Relaxed structures from a DFT study of Al on C's site in SiC (P63mc)

They can include metastable forms and reference structures, such as a clean host or a free molecule. Learned potentials proposed many of the starting structures, and made any amorphous part.

A periodic cell (AlC199Si200, net moment 1 μB), relaxed in HSE06:
400
Lattice="15.3638 0 0 -7.6819 13.3055 0 0 0 20.1123" pbc="T T T"
Si 6.146 0 -0.001
Si 9.218 0 -0.001
Si 7.682 2.663 -0.001
Si 6.146 5.324 0
Si 9.216 5.324 0
Si 4.61 7.984 0
Si 7.681 7.984 0
Si 10.752 7.984 0
Si -3.074 10.644 -0.001
Si 0 10.645 -0.001
Si 3.074 10.644 0
Si 6.146 10.643 0
Si 9.217 10.643 0
C 6.146 0 1.882
C 9.218 0 1.883
C 1.539 2.659 1.873
C 4.615 2.663 1.874
C 7.682 2.662 1.883
C 10.748 2.664 1.874
C 13.824 2.66 1.873
C -0.001 5.326 1.873
C 3.076 5.324 1.877
C 6.145 5.324 1.885
C 9.216 5.324 1.885
C 12.286 5.325 1.877
C -1.542 7.988 1.874
C 1.541 7.987 1.875
C 4.61 7.984 1.885
C 7.681 7.984 1.886
C 10.752 7.984 1.885
C -3.074 10.644 1.883
C 0 10.645 1.883
C 3.073 10.644 1.884
C 6.145 10.644 1.885
C 9.217 10.644 1.885
C -4.608 13.299 1.874
C 4.608 13.3 1.875
C 7.682 13.302 1.877
Si 0 1.771 2.495
Si 3.084 1.768 2.489
Si 6.147 1.774 2.509
Si 9.216 1.774 2.509
Si 12.28 1.768 2.489
Si -1.541 4.438 2.493
Si 1.539 4.437 2.495
Si 4.609 4.435 2.51
Si 7.681 4.436 2.514
Si 10.753 4.436 2.509
Si -3.075 7.098 2.509
Si -0.001 7.109 2.489
Si 3.072 7.097 2.51
Si 6.145 7.097 2.515
Si 9.217 7.097 2.515
Si -4.61 9.758 2.514
Si -1.537 9.759 2.509
Si 1.537 9.759 2.51
Si 4.609 9.757 2.514
Si 7.681 9.758 2.515
Si -6.146 12.419 2.51
Si -3.072 12.417 2.509
Si 0 12.418 2.511
Si 3.072 12.417 2.51
Si 6.145 12.419 2.51
C -0.001 1.772 4.38
C 3.097 1.76 4.363
C 6.15 1.772 4.399
C 9.214 1.773 4.399
C 12.267 1.762 4.365
C -1.543 4.439 4.377
C 1.538 4.437 4.38
C 4.608 4.434 4.403
C 7.68 4.435 4.405
C 10.752 4.435 4.402
C -3.074 7.098 4.402
C -0.002 7.123 4.365
C 3.071 7.096 4.403
C 6.144 7.096 4.407
C 9.217 7.097 4.407
C -4.61 9.759 4.405
C -1.537 9.762 4.399
C 1.537 9.761 4.401
C 4.609 9.758 4.406
C 7.681 9.759 4.407
C -6.145 12.42 4.403
C -3.069 12.416 4.399
C 0.001 12.418 4.402
C 3.07 12.416 4.401
C 6.145 12.42 4.403
Si 0 0.005 5.022
Si 6.147 -0.001 5.022
Si 9.217 -0.001 5.022
Si 12.286 0 5.017
Si 1.565 2.644 4.962
Si 13.799 2.648 4.96
Si 4.614 2.656 5.016
Si 7.681 2.659 5.022
Si 10.749 2.658 5.015
Si -3.073 5.322 5.019
Si 3.068 5.319 5.022
Si 6.143 5.321 5.027
Si 9.216 5.322 5.026
Si -0.003 5.354 4.96
Si -4.61 7.985 5.026
Si -1.537 7.99 5.015
Si 1.534 7.988 5.017
Si 4.607 7.983 5.027
Si 7.68 7.984 5.027
Si -6.146 10.647 5.027
Si -3.072 10.646 5.022
Si 0 10.645 5.022
Si 3.072 10.645 5.024
Si 6.145 10.646 5.027
Si -4.602 13.304 5.016
C 1.59 2.63 6.812
C 13.772 2.637 6.812
C -0.007 5.382 6.812
C 0 0.009 6.916
C 9.217 -0.001 6.91
C 12.286 0 6.907
C 4.618 2.655 6.903
C 7.681 2.658 6.908
C 10.745 2.659 6.903
C -3.074 5.323 6.913
C 3.065 5.317 6.916
C 6.142 5.321 6.914
C 9.215 5.323 6.913
C -4.612 7.986 6.913
C -1.539 7.993 6.903
C 1.534 7.988 6.907
C 4.606 7.983 6.914
C 7.679 7.985 6.913
C -6.147 10.648 6.914
C -3.071 10.646 6.908
C 0.001 10.646 6.91
C 3.071 10.645 6.911
C 6.145 10.647 6.914
C -4.599 13.301 6.903
C -1.532 13.303 6.909
Si 0 3.548 7.206
Si 1.552 0.889 7.531
Si 4.616 0.883 7.538
Si 7.683 0.886 7.539
Si 10.751 0.887 7.536
Si 13.82 0.9 7.525
Si 3.079 3.534 7.531
Si 6.149 3.544 7.539
Si 9.212 3.547 7.537
Si 12.282 3.542 7.524
Si -1.536 6.219 7.524
Si 1.521 6.209 7.525
Si 4.603 6.207 7.543
Si 7.677 6.211 7.542
Si 10.751 6.212 7.541
Si -3.075 8.877 7.537
Si -0.002 8.873 7.536
Si 3.07 8.872 7.537
Si 6.143 8.872 7.542
Si 9.215 8.874 7.542
Si -4.604 11.53 7.539
Si -1.535 11.531 7.539
Si 1.536 11.532 7.539
Si 4.606 11.533 7.537
Si 7.681 11.538 7.543
C 1.596 0.803 9.43
C 4.627 0.877 9.434
C 7.686 0.885 9.434
C 10.746 0.887 9.434
C 13.806 0.87 9.431
Al 0.036 3.527 9.405
C 3.176 3.538 9.43
C 6.174 3.548 9.433
C 9.19 3.552 9.431
C 12.19 3.561 9.426
C 1.54 6.236 9.431
C 4.602 6.209 9.436
C 7.674 6.214 9.434
C 10.738 6.219 9.434
C -1.597 6.29 9.426
C -3.09 8.892 9.431
C -0.004 8.877 9.434
C 3.076 8.879 9.432
C 6.142 8.873 9.434
C 9.21 8.875 9.434
C -4.595 11.507 9.433
C -1.533 11.529 9.434
C 1.536 11.531 9.434
C 4.603 11.524 9.432
C 7.678 11.538 9.436
Si 0.012 0.009 10.056
Si 4.665 2.652 10.059
Si 7.682 2.658 10.057
Si 10.695 2.661 10.059
Si 3.071 5.308 10.056
Si 6.143 5.321 10.054
Si 9.206 5.326 10.054
Si 12.268 5.335 10.056
Si -1.566 8.035 10.059
Si 1.542 8.01 10.06
Si 4.608 7.983 10.055
Si 7.677 7.986 10.055
Si 10.745 7.992 10.054
Si -6.146 10.647 10.054
Si -3.07 10.646 10.057
Si 0.001 10.649 10.057
Si 3.07 10.646 10.057
Si 6.145 10.646 10.055
Si -4.573 13.261 10.059
Si -1.526 13.3 10.057
Si 1.533 13.302 10.057
Si 4.589 13.287 10.06
Si 1.799 2.51 10.186
Si 13.547 2.569 10.199
Si -0.06 5.611 10.199
C 0.002 0.005 11.944
C 7.684 2.659 11.945
C 3.07 5.318 11.944
C 6.143 5.321 11.942
C 9.214 5.323 11.942
C 12.286 5.325 11.944
C -4.612 7.986 11.942
C 1.535 7.989 11.95
C 4.607 7.983 11.942
C 7.679 7.985 11.942
C -6.146 10.647 11.942
C -3.07 10.644 11.945
C 0.001 10.645 11.946
C 3.073 10.644 11.943
C 6.145 10.647 11.942
C -1.531 13.302 11.947
C 1.537 13.304 11.946
C 4.604 13.304 11.95
C 1.593 2.628 12.049
C 13.785 2.645 12.038
C 4.624 2.653 11.952
C 10.744 2.658 11.951
C -0.007 5.367 12.038
C -1.539 7.994 11.951
C -4.595 13.296 11.952
Si 0.008 1.769 12.591
Si 3.111 1.752 12.629
Si 6.155 1.77 12.58
Si 9.212 1.772 12.58
Si 12.258 1.757 12.627
Si -1.551 4.444 12.6
Si 1.545 4.431 12.591
Si 4.611 4.429 12.574
Si 7.679 4.434 12.572
Si 10.748 4.435 12.575
Si -3.077 7.102 12.575
Si -0.002 7.133 12.627
Si 3.072 7.095 12.574
Si 6.144 7.096 12.57
Si 9.215 7.098 12.57
Si -4.61 9.76 12.572
Si -1.538 9.764 12.58
Si 1.538 9.762 12.577
Si 4.609 9.757 12.571
Si 7.682 9.759 12.57
Si -6.14 12.42 12.574
Si -3.065 12.412 12.58
Si 0.002 12.417 12.576
Si 3.07 12.414 12.577
Si 6.146 12.42 12.574
C -0.001 1.773 14.479
C 3.096 1.76 14.506
C 6.151 1.771 14.471
C 9.215 1.772 14.47
C 12.273 1.765 14.501
C -1.542 4.438 14.483
C 1.537 4.436 14.479
C 4.609 4.432 14.467
C 7.681 4.434 14.464
C 10.753 4.434 14.467
C -3.073 7.098 14.467
C -0.001 7.116 14.501
C 3.071 7.096 14.466
C 6.145 7.096 14.462
C 9.217 7.097 14.462
C -4.609 9.759 14.464
C -1.536 9.761 14.47
C 1.538 9.76 14.468
C 4.609 9.757 14.463
C 7.682 9.758 14.462
C -6.143 12.42 14.467
C -3.067 12.415 14.471
C 0.002 12.417 14.467
C 3.071 12.416 14.468
C 6.145 12.42 14.466
Si 0.001 -0.001 15.09
Si 1.544 2.657 15.093
Si 4.621 2.659 15.102
Si 7.682 2.661 15.089
Si 10.745 2.662 15.1
Si 13.823 2.659 15.095
Si 0 5.327 15.095
Si 3.074 5.322 15.09
Si 6.145 5.322 15.085
Si 9.216 5.323 15.085
Si 12.286 5.325 15.093
Si -4.611 7.985 15.085
Si -1.542 7.992 15.1
Si 1.541 7.991 15.099
Si 4.609 7.983 15.084
Si 7.681 7.984 15.083
Si -6.146 10.645 15.085
Si -3.073 10.644 15.089
Si 0.001 10.646 15.089
Si 3.074 10.644 15.088
Si 6.146 10.644 15.084
Si -4.602 13.297 15.102
Si -1.533 13.304 15.09
Si 1.536 13.304 15.089
Si 4.605 13.298 15.099
C 6.147 -0.001 16.974
C 9.218 0 16.973
C 1.538 2.66 16.976
C 4.615 2.663 16.982
C 7.682 2.662 16.973
C 10.75 2.663 16.98
C 13.826 2.661 16.977
C 0 5.324 16.977
C 3.075 5.323 16.974
C 6.146 5.323 16.97
C 9.216 5.324 16.97
C 12.287 5.324 16.975
C -1.541 7.986 16.98
C 1.54 7.986 16.979
C 4.61 7.984 16.97
C 7.681 7.984 16.969
C 10.752 7.984 16.97
C -6.146 10.643 16.97
C -3.073 10.643 16.973
C 0 10.645 16.973
C 3.074 10.644 16.972
C 6.146 10.643 16.97
C -7.682 13.303 16.974
C -4.608 13.299 16.982
C 4.609 13.301 16.979
Si 1.537 0.885 17.601
Si 4.611 0.886 17.603
Si 7.682 0.888 17.601
Si 10.754 0.887 17.602
Si 13.828 0.885 17.601
Si 0.001 3.548 17.6
Si 3.075 3.549 17.601
Si 12.289 3.549 17.602
Si 6.149 3.551 17.603
Si 9.215 3.551 17.603
Si -1.539 6.21 17.602
Si 1.538 6.21 17.601
Si 4.611 6.21 17.6
Si 7.681 6.211 17.599
Si 10.751 6.211 17.6
Si -3.077 8.871 17.603
Si 0 8.871 17.602
Si 3.076 8.871 17.602
Si 6.146 8.87 17.599
Si 9.216 8.87 17.599
Si -4.61 11.527 17.603
Si -1.537 11.531 17.601
Si 1.537 11.531 17.601
Si 4.61 11.528 17.602
Si 7.682 11.529 17.6
C 1.536 0.885 19.489
C 4.61 0.886 19.491
C 7.682 0.888 19.491
C 10.754 0.887 19.491
C 13.827 0.885 19.489
C 0 3.548 19.488
C 3.074 3.549 19.489
C 12.289 3.55 19.489
C 6.149 3.551 19.491
C 9.215 3.551 19.49
C -1.539 6.21 19.489
C 1.538 6.21 19.489
C 4.611 6.211 19.489
C 7.681 6.211 19.491
C 10.751 6.211 19.49
C -3.077 8.871 19.49
C 0 8.871 19.491
C 3.076 8.872 19.49
C 6.146 8.87 19.49
C 9.216 8.87 19.491
C -4.61 11.527 19.491
C -1.537 11.531 19.491
C 1.537 11.531 19.491
C 4.61 11.528 19.49
C 7.681 11.529 19.489
Si -1.538 2.661 20.104
Si 1.537 2.661 20.105
Si 4.612 2.663 20.106
Si 10.751 2.663 20.106
Si 0 5.323 20.104
Si 3.075 5.324 20.107
Si 12.288 5.324 20.107
Si -1.54 7.985 20.106
Si 1.539 7.985 20.106
Si -4.609 13.302 20.106
Si 4.609 13.302 20.106
Si 7.682 13.303 20.107

A periodic cell (AlC199Si200, charge -1), relaxed in HSE06:
400
Lattice="15.3638 0 0 -7.6819 13.3055 0 0 0 20.1123" pbc="T T T"
Si 6.15 0.002 -0.001
Si 9.214 0.002 -0.001
Si 4.607 2.66 -0.001
Si 10.756 2.66 -0.001
Si 0 5.321 0.002
Si 3.076 5.325 -0.001
Si 12.287 5.325 -0.001
Si -1.537 7.983 0.001
Si 1.537 7.983 0.001
Si 4.608 7.979 -0.001
Si 7.682 7.986 -0.001
Si 10.755 7.979 -0.001
Si -3.074 10.646 0.002
Si 0 10.645 0.001
Si 3.074 10.646 0.002
Al 0 0 1.872
C 3.176 0.005 1.884
C 6.176 0.002 1.883
C 9.188 0.002 1.883
C 12.188 0.005 1.884
C 1.592 2.748 1.884
C 4.614 2.665 1.887
C 7.682 2.664 1.885
C 10.749 2.665 1.887
C 13.771 2.748 1.884
C -3.089 5.348 1.883
C 0 5.334 1.889
C 3.089 5.348 1.883
C 6.148 5.321 1.885
C 9.216 5.321 1.885
C -4.595 7.957 1.883
C -1.536 7.984 1.887
C 1.535 7.984 1.887
C 4.595 7.957 1.883
C 7.682 7.977 1.887
C -3.063 10.639 1.889
C 0 10.644 1.887
C 3.062 10.639 1.889
C 6.098 10.553 1.884
C 9.265 10.553 1.884
Si 3.074 1.775 2.522
Si 6.149 1.775 2.512
Si 9.215 1.775 2.512
Si 12.289 1.775 2.522
Si 4.611 4.439 2.512
Si 7.682 4.436 2.512
Si 10.753 4.439 2.512
Si -1.565 4.477 2.513
Si 1.565 4.477 2.513
Si -3.073 7.097 2.515
Si 0 7.101 2.514
Si 3.073 7.097 2.515
Si 6.144 7.094 2.512
Si 9.22 7.094 2.512
Si -4.588 9.713 2.513
Si 4.588 9.712 2.513
Si -1.532 9.755 2.514
Si 1.532 9.755 2.514
Si 7.682 9.756 2.522
Si -3.023 12.423 2.513
Si 0 12.419 2.515
Si 3.023 12.423 2.513
Si 0 2.048 2.613
Si -5.909 12.282 2.612
Si 5.909 12.282 2.613
C 3.068 1.772 4.42
C 6.146 1.774 4.408
C 9.217 1.774 4.408
C 12.295 1.772 4.42
C -1.543 4.448 4.411
C 1.543 4.448 4.411
C 4.609 4.436 4.408
C 7.682 4.436 4.406
C 10.754 4.436 4.408
C -3.072 7.097 4.41
C 0 7.099 4.408
C 3.072 7.097 4.41
C 6.145 7.096 4.408
C 9.218 7.096 4.408
C -4.602 9.746 4.411
C 4.601 9.746 4.411
C -1.534 9.756 4.408
C 1.534 9.756 4.408
C 7.682 9.763 4.42
C -3.059 12.418 4.411
C 0 12.418 4.41
C 3.058 12.418 4.411
C 0 1.835 4.493
C -6.093 12.389 4.493
C 6.093 12.389 4.493
Si 0 0 4.997
Si 6.15 0.001 5.032
Si 9.214 0.001 5.032
Si 4.607 2.66 5.028
Si 7.682 2.662 5.027
Si 10.756 2.66 5.028
Si -3.076 5.326 5.032
Si 0 5.325 5.028
Si 3.075 5.326 5.032
Si 6.146 5.322 5.027
Si 9.218 5.322 5.027
Si -4.608 7.979 5.032
Si -1.536 7.984 5.028
Si 1.536 7.984 5.028
Si 4.607 7.979 5.032
Si 7.682 7.986 5.028
Si -3.071 10.644 5.028
Si 0 10.644 5.028
Si 3.071 10.644 5.028
Si -1.544 2.681 5.061
Si 1.544 2.681 5.061
Si -6.132 10.628 5.061
Si 6.132 10.628 5.061
Si -4.588 13.302 5.061
Si 4.588 13.302 5.061
C 0 0 6.91
C 3.085 0.006 6.941
C 6.148 0.003 6.92
C 9.216 0.003 6.92
C 12.278 0.006 6.941
C 1.548 2.67 6.941
C 4.612 2.664 6.919
C 7.682 2.662 6.915
C 10.751 2.664 6.919
C 13.816 2.67 6.941
C 0 5.323 6.917
C 3.076 5.323 6.92
C 6.146 5.322 6.915
C 9.217 5.322 6.915
C 12.288 5.323 6.92
C -1.537 7.984 6.916
C 1.536 7.984 6.916
C 4.61 7.981 6.92
C 7.682 7.98 6.919
C 10.754 7.981 6.92
C -3.072 10.644 6.917
C 0 10.645 6.916
C 3.072 10.644 6.917
C 6.144 10.631 6.941
C 9.219 10.631 6.941
Si 1.536 0.887 7.545
Si 7.682 0.889 7.545
Si 13.828 0.887 7.545
Si 6.147 3.549 7.543
Si 9.217 3.549 7.543
Si 0 3.55 7.55
Si -1.537 6.209 7.543
Si 1.537 6.209 7.543
Si 4.61 6.209 7.545
Si 7.682 6.208 7.543
Si 10.753 6.209 7.545
Si -3.074 8.87 7.543
Si 0 8.871 7.543
Si 3.073 8.87 7.543
Si -4.608 11.531 7.55
Si -1.536 11.533 7.543
Si 1.536 11.533 7.543
Si 4.608 11.531 7.55
Si 7.682 11.532 7.545
Si 4.615 0.892 7.555
Si 10.748 0.892 7.555
Si 3.08 3.551 7.555
Si 12.284 3.551 7.555
Si 6.146 8.863 7.555
Si 9.217 8.863 7.555
C 1.536 0.888 9.438
C 4.614 0.891 9.443
C 7.682 0.889 9.437
C 10.75 0.891 9.443
C 13.827 0.888 9.438
C 6.147 3.549 9.436
C 9.216 3.549 9.436
C 0 3.551 9.44
C 3.078 3.551 9.443
C 12.286 3.551 9.443
C -1.538 6.21 9.435
C 1.537 6.21 9.435
C 4.61 6.209 9.437
C 7.682 6.208 9.436
C 10.753 6.209 9.437
C -3.073 8.87 9.435
C 0 8.871 9.435
C 3.073 8.87 9.435
C 6.146 8.865 9.443
C 9.218 8.865 9.443
C -4.607 11.531 9.44
C -1.536 11.533 9.435
C 1.535 11.533 9.435
C 4.607 11.531 9.44
C 7.682 11.532 9.438
Si 0 0 10.054
Si 3.074 0.001 10.055
Si 6.147 0.001 10.057
Si 9.216 0.001 10.057
Si 12.289 0.001 10.055
Si -1.538 2.662 10.055
Si 1.538 2.662 10.055
Si 4.613 2.664 10.06
Si 7.682 2.662 10.057
Si 10.751 2.664 10.06
Si -3.075 5.324 10.057
Si 0 5.324 10.055
Si 3.074 5.324 10.057
Si 6.146 5.322 10.057
Si 9.217 5.322 10.057
Si -4.609 7.981 10.057
Si -1.537 7.984 10.055
Si 1.536 7.984 10.055
Si 4.609 7.981 10.057
Si 7.682 7.979 10.06
Si -6.146 10.643 10.055
Si -3.072 10.644 10.055
Si 0 10.645 10.055
Si 3.071 10.644 10.055
Si 6.145 10.643 10.055
C 0 0 11.937
C 3.075 0.001 11.939
C 6.148 0 11.941
C 9.216 0 11.941
C 12.289 0.001 11.939
C -1.538 2.663 11.939
C 1.537 2.663 11.939
C 4.611 2.663 11.944
C 7.682 2.662 11.942
C 10.752 2.663 11.944
C -3.074 5.325 11.941
C 0 5.325 11.938
C 3.074 5.325 11.941
C 6.146 5.322 11.942
C 9.218 5.322 11.942
C -4.608 7.982 11.941
C -1.536 7.984 11.941
C 1.536 7.984 11.941
C 4.608 7.982 11.941
C 7.682 7.981 11.944
C -6.145 10.643 11.939
C -3.07 10.643 11.938
C 0 10.644 11.941
C 3.07 10.643 11.938
C 6.144 10.643 11.939
Si 0 1.775 12.563
Si 3.074 1.775 12.566
Si 6.146 1.774 12.571
Si 9.217 1.774 12.571
Si 12.29 1.775 12.566
Si -1.537 4.439 12.565
Si 1.536 4.439 12.565
Si 4.609 4.436 12.571
Si 7.682 4.436 12.571
Si 10.754 4.436 12.571
Si -3.072 7.097 12.571
Si 0 7.098 12.57
Si 3.072 7.097 12.571
Si 6.145 7.096 12.571
Si 9.219 7.096 12.571
Si -4.606 9.756 12.565
Si -1.536 9.757 12.57
Si 1.535 9.757 12.57
Si 4.606 9.756 12.565
Si 7.682 9.756 12.566
Si -6.145 12.418 12.563
Si -3.07 12.417 12.565
Si 0 12.418 12.571
Si 3.07 12.417 12.565
Si 6.145 12.418 12.563
C 0 1.777 14.449
C -6.144 12.418 14.449
C 6.143 12.418 14.449
C 3.074 1.775 14.454
C 6.146 1.774 14.461
C 9.217 1.774 14.461
C 12.29 1.775 14.454
C -1.536 4.442 14.451
C 1.536 4.442 14.451
C 4.609 4.436 14.461
C 7.682 4.436 14.462
C 10.755 4.436 14.461
C -3.072 7.097 14.46
C 0 7.098 14.461
C 3.071 7.097 14.461
C 6.145 7.096 14.461
C 9.219 7.096 14.461
C -4.603 9.754 14.451
C -1.535 9.757 14.461
C 1.535 9.757 14.461
C 4.603 9.754 14.451
C 7.682 9.756 14.454
C -3.067 12.415 14.451
C 0 12.417 14.46
C 3.067 12.415 14.451
Si 0 0 15.067
Si 6.146 -0.001 15.081
Si 9.217 -0.001 15.081
Si -1.536 2.669 15.066
Si 1.536 2.669 15.066
Si 4.608 2.661 15.081
Si 7.682 2.661 15.084
Si 10.755 2.661 15.081
Si -3.072 5.324 15.081
Si 0 5.325 15.08
Si 3.072 5.324 15.081
Si 6.145 5.323 15.084
Si 9.218 5.323 15.084
Si -4.608 7.984 15.081
Si -1.536 7.984 15.084
Si 1.536 7.984 15.084
Si 4.607 7.984 15.081
Si 7.682 7.984 15.081
Si -6.139 10.641 15.066
Si -3.071 10.644 15.08
Si 0 10.644 15.084
Si 3.071 10.644 15.08
Si 6.138 10.641 15.066
Si -4.603 13.301 15.066
Si 4.603 13.301 15.066
C 0 0 16.949
C -1.538 2.678 16.938
C 1.537 2.678 16.938
C -6.132 10.636 16.938
C 6.132 10.636 16.938
C -4.595 13.299 16.938
C 4.594 13.299 16.938
C 6.147 -0.001 16.965
C 9.216 -0.001 16.965
C 4.609 2.662 16.965
C 7.682 2.662 16.967
C 10.754 2.662 16.965
C -3.073 5.325 16.965
C 0 5.325 16.966
C 3.073 5.325 16.965
C 6.146 5.322 16.967
C 9.218 5.322 16.967
C -4.607 7.982 16.965
C -1.536 7.984 16.969
C 1.536 7.984 16.969
C 4.607 7.982 16.965
C 7.682 7.983 16.965
C -3.071 10.644 16.966
C 0 10.644 16.969
C 3.071 10.644 16.966
Si 1.565 0.904 17.542
Si 13.799 0.904 17.542
Si 7.682 11.499 17.542
Si 4.611 0.886 17.594
Si 7.682 0.887 17.596
Si 10.753 0.886 17.594
Si 0 3.547 17.589
Si 6.145 3.548 17.598
Si 9.219 3.548 17.598
Si 3.073 3.551 17.594
Si 12.291 3.551 17.594
Si -1.537 6.21 17.599
Si 1.536 6.21 17.599
Si 4.609 6.21 17.596
Si 7.682 6.21 17.598
Si 10.755 6.21 17.596
Si -3.073 8.871 17.599
Si 0 8.871 17.6
Si 3.073 8.871 17.599
Si 6.143 8.87 17.594
Si 9.22 8.87 17.594
Si -4.61 11.532 17.589
Si -1.537 11.532 17.599
Si 1.536 11.532 17.599
Si 4.61 11.532 17.589
C 1.589 0.918 19.397
C 13.774 0.918 19.396
C 7.682 11.47 19.397
C 4.616 0.887 19.484
C 7.682 0.889 19.484
C 10.747 0.887 19.484
C 0 3.548 19.485
C 6.146 3.549 19.488
C 9.218 3.549 19.488
C 3.076 3.555 19.484
C 12.288 3.555 19.484
C -1.537 6.21 19.49
C 1.536 6.21 19.49
C 4.61 6.209 19.484
C 7.682 6.209 19.488
C 10.753 6.209 19.484
C -3.073 8.87 19.49
C 0 8.871 19.491
C 3.072 8.87 19.49
C 6.141 8.865 19.484
C 9.222 8.865 19.484
C -4.61 11.532 19.485
C -1.536 11.532 19.49
C 1.536 11.532 19.49
C 4.61 11.532 19.485
Si 0 0 19.813
Si 3.073 0.003 20.109
Si 12.29 0.003 20.109
Si 1.539 2.661 20.109
Si 7.682 2.662 20.11
Si 13.825 2.661 20.109
Si 6.146 5.322 20.11
Si 9.218 5.322 20.11
Si 6.147 10.643 20.109
Si 9.216 10.643 20.109
